Relaxed structures from a DFT study of an O vacancy near the interface of SiO2 on Si(111)

They can include metastable forms and reference structures, such as a clean host or a free molecule. Learned potentials proposed many of the starting structures, and made any amorphous part.

A periodic cell (H12O169Si364), relaxed in HSE06:
545
Lattice="11.5491 13.3358 0 -11.5491 13.3358 0 -0.2515 0.7446 30.4363" pbc="T T T"
Si -2.033 16.945 0.521
Si -2.008 3.622 0.553
Si -0.098 0.288 0.687
Si 1.97 3.464 0.735
Si 0.021 6.9 0.733
Si 3.744 6.941 0.739
Si -5.949 10.335 0.695
Si -1.956 10.265 0.697
Si 1.845 10.282 0.735
Si 5.602 10.344 0.685
Si -3.971 13.504 0.696
Si -0.105 13.641 0.684
Si 7.607 13.551 0.657
Si -0.004 20.225 0.715
Si 3.739 20.258 0.746
Si -1.96 23.605 0.663
Si 1.847 23.61 0.727
Si -7.772 13.732 0.787
Si 3.762 13.736 0.784
Si 1.943 16.803 0.761
Si -5.882 16.932 0.832
Si 5.671 16.937 0.837
Si -3.941 20.185 0.816
Si -3.936 6.855 0.854
Si 7.59 9.168 1.327
Si -0.081 2.514 1.427
Si -3.959 9.172 1.354
Si -9.698 12.52 1.441
Si 1.84 12.527 1.444
Si -3.912 15.784 1.389
Si 7.649 15.806 1.407
Si -0.106 15.857 1.44
Si 1.892 5.725 1.488
Si -1.942 5.803 1.485
Si -7.8 9.148 1.517
Si -0.055 9.134 1.503
Si 3.753 9.162 1.522
Si -5.902 12.51 1.547
Si -1.999 12.482 1.477
Si 5.666 12.535 1.499
Si 9.546 12.482 1.465
Si -1.96 19.125 1.47
Si 1.874 19.065 1.491
Si -0.064 22.467 1.478
Si -5.893 19.157 1.569
Si 5.656 19.156 1.587
Si -7.732 15.838 1.763
Si 3.813 15.843 1.761
Si 7.615 9.158 3.735
Si -0.076 2.496 3.808
Si -1.966 5.8 3.84
Si -0.072 9.139 3.85
Si -3.935 9.158 3.756
Si -9.703 12.496 3.814
Si -2 12.483 3.833
Si 1.842 12.501 3.816
Si 9.547 12.482 3.822
Si -3.908 15.801 3.782
Si -0.088 15.834 3.818
Si 7.645 15.808 3.792
Si -1.975 19.131 3.828
Si -0.077 22.472 3.83
Si 1.869 5.775 3.85
Si -7.779 9.147 3.864
Si 3.773 9.154 3.866
Si -5.873 12.489 3.889
Si 5.686 12.5 3.853
Si 1.86 19.112 3.852
Si -5.867 19.16 3.902
Si 5.68 19.157 3.917
Si 3.787 15.823 4.048
Si -7.761 15.821 4.05
Si -3.91 4.698 4.601
Si -0.06 4.694 4.646
Si -2.016 8.039 4.596
Si 1.853 8.015 4.615
Si -5.838 8.059 4.634
Si 5.714 8.061 4.625
Si -7.799 11.374 4.647
Si -3.927 11.363 4.605
Si -0.073 11.372 4.613
Si 3.76 11.386 4.632
Si 7.62 11.363 4.59
Si -1.997 14.706 4.615
Si 9.559 14.706 4.606
Si -3.915 18.028 4.593
Si -0.069 18.033 4.649
Si -2.019 21.373 4.582
Si 1.846 21.351 4.613
Si -0.075 24.705 4.601
Si 3.779 4.722 4.723
Si -9.727 14.698 4.66
Si -5.808 14.7 4.678
Si 1.818 14.703 4.659
Si 5.742 14.703 4.673
Si 3.772 18.057 4.725
Si -3.911 4.705 6.959
Si -0.065 4.7 6.994
Si 3.78 4.713 7.049
Si -2.006 8.037 6.967
Si 1.855 8.025 6.968
Si -5.839 8.051 6.989
Si 5.713 8.053 6.982
Si -7.787 11.371 7.003
Si -3.919 11.359 6.968
Si -0.078 11.371 6.97
Si 3.768 11.378 6.992
Si 7.629 11.36 6.956
Si -9.719 14.694 7.015
Si -5.823 14.696 7.02
Si -1.999 14.704 6.975
Si 1.829 14.696 7.014
Si 5.726 14.696 7.016
Si 9.554 14.703 6.969
Si -3.913 18.039 6.954
Si -0.069 18.038 6.996
Si -2.008 21.373 6.957
Si 1.85 21.362 6.967
Si -0.079 24.704 6.961
Si 3.777 18.048 7.051
Si -0.093 0.242 7.784
Si -1.996 3.591 7.752
Si 1.85 3.587 7.787
Si -3.923 6.925 7.77
Si -0.072 6.93 7.757
Si 3.786 6.943 7.775
Si 1.839 10.248 7.75
Si -5.847 10.269 7.774
Si -1.995 10.257 7.766
Si 5.704 10.272 7.768
Si -7.772 13.597 7.785
Si -3.907 13.574 7.774
Si -0.093 13.581 7.788
Si 3.777 13.6 7.784
Si 7.644 13.574 7.767
Si -5.824 16.93 7.764
Si -1.999 16.929 7.754
Si 1.846 16.924 7.789
Si 5.725 16.93 7.763
Si -3.923 20.261 7.765
Si -0.076 20.268 7.757
Si 3.781 20.278 7.777
Si -1.997 23.593 7.759
Si 1.832 23.581 7.757
Si -1.995 3.597 10.1
Si 1.853 3.591 10.132
Si -3.923 6.928 10.135
Si -0.06 6.931 10.116
Si 3.785 6.93 10.121
Si 1.832 10.239 10.104
Si -5.845 10.265 10.13
Si -1.992 10.261 10.132
Si 5.706 10.267 10.126
Si -3.916 13.573 10.124
Si -0.097 13.578 10.144
Si 3.777 13.598 10.149
Si 7.634 13.573 10.119
Si 11.452 13.576 10.141
Si -5.816 16.928 10.107
Si -1.997 16.935 10.102
Si 1.851 16.927 10.134
Si 5.735 16.928 10.106
Si -3.923 20.265 10.132
Si -0.062 20.269 10.118
Si 3.782 20.265 10.122
Si -1.993 23.597 10.128
Si 1.827 23.573 10.11
Si -7.773 13.597 10.15
Si -0.085 2.478 10.883
Si -1.982 5.823 10.885
Si 1.867 5.814 10.91
Si -0.084 9.137 10.945
Si -7.782 9.152 10.881
Si -3.914 9.158 10.915
Si 3.771 9.154 10.878
Si -9.71 12.455 10.884
Si -5.841 12.48 10.93
Si 1.84 12.455 10.883
Si 5.709 12.482 10.93
Si -7.746 15.847 10.887
Si -3.899 15.797 10.886
Si -0.087 15.816 10.885
Si 3.804 15.848 10.886
Si 7.652 15.796 10.887
Si -5.852 19.139 10.909
Si 5.696 19.138 10.909
Si -1.983 19.162 10.887
Si 1.864 19.15 10.912
Si -3.913 22.494 10.914
Si -2.018 12.472 10.961
Si 9.53 12.472 10.959
Si -0.089 22.473 10.952
Si -0.078 2.48 13.223
Si -1.964 5.827 13.231
Si 3.765 9.149 13.218
Si -9.72 12.439 13.228
Si 1.831 12.438 13.227
Si -3.884 15.792 13.232
Si -0.081 15.817 13.226
Si 7.669 15.791 13.236
Si -7.73 15.874 13.231
Si 3.822 15.875 13.231
Si -1.966 19.168 13.235
Si 3.761 22.483 13.221
Si 1.88 5.812 13.271
Si -0.097 9.126 13.323
Si -3.909 9.16 13.275
Si -5.846 12.48 13.293
Si -2.043 12.48 13.334
Si 5.705 12.484 13.295
Si 9.506 12.482 13.332
Si -5.857 19.127 13.268
Si 1.876 19.147 13.273
Si 5.691 19.126 13.268
Si -3.908 22.497 13.276
Si -0.103 22.464 13.333
Si -9.659 14.703 13.836
Si 1.891 14.703 13.828
Si -3.881 4.69 13.932
Si -5.852 8.038 13.946
Si 5.699 8.039 13.946
Si -3.881 18.027 13.932
Si -0.05 4.696 14.019
Si -7.783 11.353 14.022
Si 3.77 11.354 14.025
Si -5.83 14.732 14.012
Si 5.722 14.736 14.021
Si -0.054 18.034 14.022
Si -2.034 8.008 14.132
Si 1.871 8.03 14.052
Si -0.116 11.366 14.069
Si -1.972 14.717 14.113
Si 9.584 14.717 14.118
Si -2.039 21.346 14.148
Si 1.865 21.364 14.057
Si -0.118 24.707 14.074
Si -3.96 11.349 14.176
Si 7.59 11.351 14.176
Si -7.775 18.06 14.178
Si 3.774 18.061 14.179
Si -9.612 14.683 16.118
Si 1.936 14.68 16.108
Si -3.854 17.987 16.245
Si 7.697 17.989 16.245
Si -5.854 8.034 16.262
Si 5.696 8.035 16.262
Si -0.015 4.704 16.365
Si 1.883 8.03 16.406
Si -7.818 11.338 16.367
Si 3.737 11.339 16.372
Si -0.176 11.357 16.427
Si -5.831 14.737 16.351
Si 5.725 14.744 16.364
Si -0.023 18.042 16.369
Si 1.874 21.362 16.412
Si -0.177 24.703 16.433
Si -2.071 7.944 16.529
Si -1.939 14.736 16.505
Si 9.626 14.737 16.513
Si -4.009 11.325 16.591
Si 7.542 11.329 16.591
Si -7.769 18.068 16.622
Si 3.779 18.069 16.623
Si -2.081 21.281 16.551
Si -7.746 13.579 17.022
Si 3.804 13.583 17.022
Si 1.828 3.452 17.148
Si 1.766 10.268 17.097
Si -11.45 13.624 17.087
Si 0.082 13.619 17.052
Si 1.824 16.787 17.134
Si -5.744 16.964 17.143
Si 1.759 23.602 17.093
Si -1.927 3.674 17.235
Si -4.094 6.784 17.158
Si -0.036 6.918 17.163
Si -3.936 13.633 17.155
Si 7.626 13.637 17.157
Si -1.932 17.005 17.239
Si 5.807 16.976 17.156
Si -4.109 20.11 17.171
Si -0.045 20.252 17.181
Si 3.86 7.048 17.307
Si 5.56 10.149 17.27
Si -5.996 10.151 17.266
Si -2.069 10.166 17.304
Si 3.857 20.386 17.308
Si -2.069 23.512 17.315
H -7.801 13.621 18.501
H 3.741 13.626 18.501
O 0.581 13.793 18.623
O 1.55 3.005 18.728
O -4.623 6.459 18.71
O 1.653 10.295 18.729
O -10.929 13.796 18.656
O 1.543 16.336 18.712
O -4.663 19.768 18.713
O 1.632 23.637 18.723
O -4.132 13.843 18.777
O 7.453 13.848 18.779
O -5.402 17.177 18.751
O 6.147 17.213 18.763
O -1.816 3.906 18.873
O 4.155 7.437 18.909
O 5.263 9.84 18.884
O -6.311 9.854 18.879
O -1.827 17.234 18.878
O 4.15 20.78 18.908
O -2.037 9.972 18.952
O -2.037 23.352 18.967
Si 0.177 6.802 19.491
Si 1.216 14.976 19.529
Si 0.165 20.143 19.514
Si -10.294 14.982 19.563
Si -5.003 18.468 19.653
Si 6.572 18.504 19.654
H 1.211 5.811 19.862
Si -7.013 8.736 19.85
Si 4.561 8.72 19.854
H 1.223 19.178 19.886
O -1.287 6.267 20.034
O 0.629 8.258 20.096
Si 1.633 9.537 20.146
O -3.598 11.685 20.134
Si -3.515 13.292 20.146
O -1.283 19.573 20.068
O 0.587 21.617 20.104
Si 1.603 22.889 20.145
Si -2.016 4.817 20.209
O 7.957 11.716 20.189
Si 8.027 13.324 20.176
Si -2.036 18.131 20.222
O -1.981 13.755 20.274
O -8.932 14.509 20.298
O 2.551 14.453 20.271
Si -2.662 10.393 20.381
O 9.547 13.816 20.36
Si -2.658 23.753 20.403
O -3.608 4.9 20.468
O 3.162 9.181 20.516
O -3.63 18.226 20.466
O 3.131 22.52 20.507
O 0.168 1.903 20.724
O 0.128 15.245 20.685
O -6.262 18.615 20.677
O 5.32 18.706 20.675
O -6.028 8.528 21.142
O 5.55 8.489 21.139
O -3.569 9.252 21.065
O -3.553 22.589 21.065
O 1.128 10.598 21.239
O 1.116 23.976 21.224
O -1.489 10.716 21.42
O -4.302 13.89 21.384
O 7.169 13.935 21.362
Si -0.89 14.195 21.372
Si 10.665 14.24 21.437
O -1.489 24.066 21.449
O -1.381 4.158 21.52
O -1.449 17.447 21.544
O -6.71 14.832 21.632
O 4.728 14.826 21.602
Si 3.126 14.845 21.72
Si -8.311 14.874 21.739
O -0.105 12.88 21.865
O -0.133 26.242 21.934
Si -0.106 11.275 22.002
Si -0.107 24.632 22.024
Si 6.73 9.144 22.065
Si -4.847 9.189 22.057
O 2.575 16.313 22.144
O -8.786 16.362 22.185
Si -6.386 18.82 22.28
Si 5.18 18.844 22.283
Si -5.412 14.322 22.436
Si 6.006 14.259 22.392
O 1.335 6.783 22.607
O 6.3 10.592 22.635
O -5.229 10.664 22.609
O -1.539 15.026 22.598
O -4.975 19.517 22.608
O 1.387 20.23 22.582
O -4.929 6.104 22.684
O 3.882 6.389 22.72
O 10.044 15.124 22.65
O 3.921 19.761 22.759
Si -1.095 3.352 22.875
O -8.842 13.829 22.865
O 2.635 13.799 22.859
Si -1.228 16.597 22.886
H 0.566 7.214 22.98
H 0.61 20.642 22.958
O 5.109 17.437 23.075
O 5.581 12.964 23.221
O -6.328 17.489 23.197
O 0.442 3.417 23.277
O -5.836 13.074 23.342
O 6.573 15.33 23.443
O -4.766 15.454 23.382
O 0.28 16.772 23.379
O -4.464 8.42 23.45
O 0 10.865 23.546
Si 1.868 16.739 23.547
O -4.386 21.731 23.467
Si 2.005 3.411 23.571
Si 2.522 6.343 23.617
Si 2.527 19.696 23.601
O 0.027 24.191 23.557
Si -5.467 11.618 23.887
Si 6.029 11.579 23.876
Si -4.534 6.906 24.011
O 2.349 18.167 24.048
Si -4.583 20.216 23.991
O -1.856 4.032 24.111
O 2.423 4.832 24.148
O -2.157 17.121 24.082
Si 5.976 16.626 24.166
Si -5.309 16.727 24.222
Si -9.242 14.071 24.423
Si 2.241 14.063 24.414
O -3.134 6.338 24.627
O -3.31 19.445 24.642
O -10.764 13.624 24.661
O 0.727 13.599 24.659
O -9.156 15.656 24.697
O 2.294 15.653 24.666
O -6.713 11.117 24.774
O 4.801 11.095 24.796
O 7.22 17.409 24.8
O -4.183 11.731 24.882
O 7.315 11.781 24.854
H -1.718 13.124 24.906
H 9.889 13.126 24.883
O 2.367 7.199 24.993
Si 0.702 10.604 24.962
O 2.282 10.901 24.963
Si -3.269 17.833 25
O -5.836 19.992 25.019
O 2.37 20.495 25.011
Si 0.739 23.938 24.97
O 2.32 24.229 24.952
Si -2.908 4.772 25.057
O 5.797 19.971 25.064
O 0.559 9.043 25.293
O 0.592 22.378 25.306
O -8.227 13.268 25.383
O 3.282 13.277 25.365
O -6.267 16.179 25.423
O 5.004 16.243 25.395
Si -7.985 11.683 25.585
Si 3.529 11.693 25.587
Si -0.454 13.08 25.637
Si -0.403 26.429 25.626
O -0.015 11.563 26.044
O 0.036 24.915 26.047
Si 1.454 7.962 26.085
Si 1.464 21.275 26.094
Si 7.526 11.981 26.45
Si -4.028 11.952 26.479
O -2.454 4.652 26.605
O -2.798 17.696 26.567
Si -5.856 19.68 26.614
Si 5.74 19.635 26.65
O 8.927 11.296 26.895
O -4.142 13.513 26.881
O 7.504 13.541 26.855
O 11.007 14.004 26.939
O 0.328 20.464 26.94
O 0.336 7.144 26.951
O -2.612 11.326 26.951
O -0.565 13.985 26.954
Si -6.36 16.631 26.967
Si 5.106 16.632 26.958
O -5.706 18.119 26.992
O 5.834 18.078 27.058
O -4.577 20.5 27.114
O -4.522 7.094 27.167
O 2.441 8.615 27.191
O -7.771 11.44 27.172
O 3.756 11.473 27.176
O 2.454 21.912 27.207
O 4.32 6.817 27.278
O -5.186 11.171 27.254
O 6.355 11.244 27.252
O 4.358 20.14 27.279
O -7.838 16.658 27.59
O 3.663 16.712 27.648
O 5.936 15.494 27.73
O -0.656 16.531 27.726
O -0.601 3.177 27.811
O -0.914 9.383 27.803
O -5.516 15.586 27.846
O 8.509 15.741 27.791
O -0.932 22.702 27.781
Si -2.122 3.715 27.886
O -9.946 15.167 27.911
O 1.562 15.203 27.883
Si -2.212 16.948 27.884
Si 0.007 1.693 28.04
Si 3.725 8.105 28.03
O 4.857 9.245 28.033
Si -6.537 10.818 28.019
Si 5.005 10.848 28
Si 7.312 14.699 27.962
Si -0.032 15.057 28.017
O -2.944 15.526 28.021
O -2.123 20.381 27.985
Si -0.678 21.108 28.04
Si 3.736 21.402 28.046
O -2.084 7.062 28.081
Si -0.645 7.794 28.073
O -6.696 9.219 28.089
Si -2.222 10.288 28.124
Si -4.253 14.616 28.054
Si -2.233 23.621 28.093
Si -3.573 7.647 28.311
O -3.458 9.255 28.311
Si -3.598 20.987 28.265
O -3.47 22.594 28.305
Si -8.809 15.998 28.694
Si 2.683 16.014 28.708
O -2.336 4.427 29.33
O -2.38 17.749 29.294
O -0.408 1.095 29.48
O -0.001 7.611 29.536
O 3.352 7.704 29.535
O -2.038 11.113 29.493
O -6.468 11.367 29.526
O 5.071 11.366 29.517
O -4.347 13.941 29.511
O 7.322 14.095 29.455
O -0.414 14.493 29.482
O -0.068 20.913 29.515
O 3.348 20.981 29.543
O -2.047 24.459 29.456
O 2.049 3.846 29.58
O -8.019 14.921 29.625
O 3.47 14.923 29.623
O 1.978 17.18 29.603
O -4.258 7.215 29.69
H 1.605 10.984 29.68
O -4.257 20.533 29.651
H 1.616 24.319 29.672
H -6.3 17.695 29.789
H 5.265 17.699 29.794
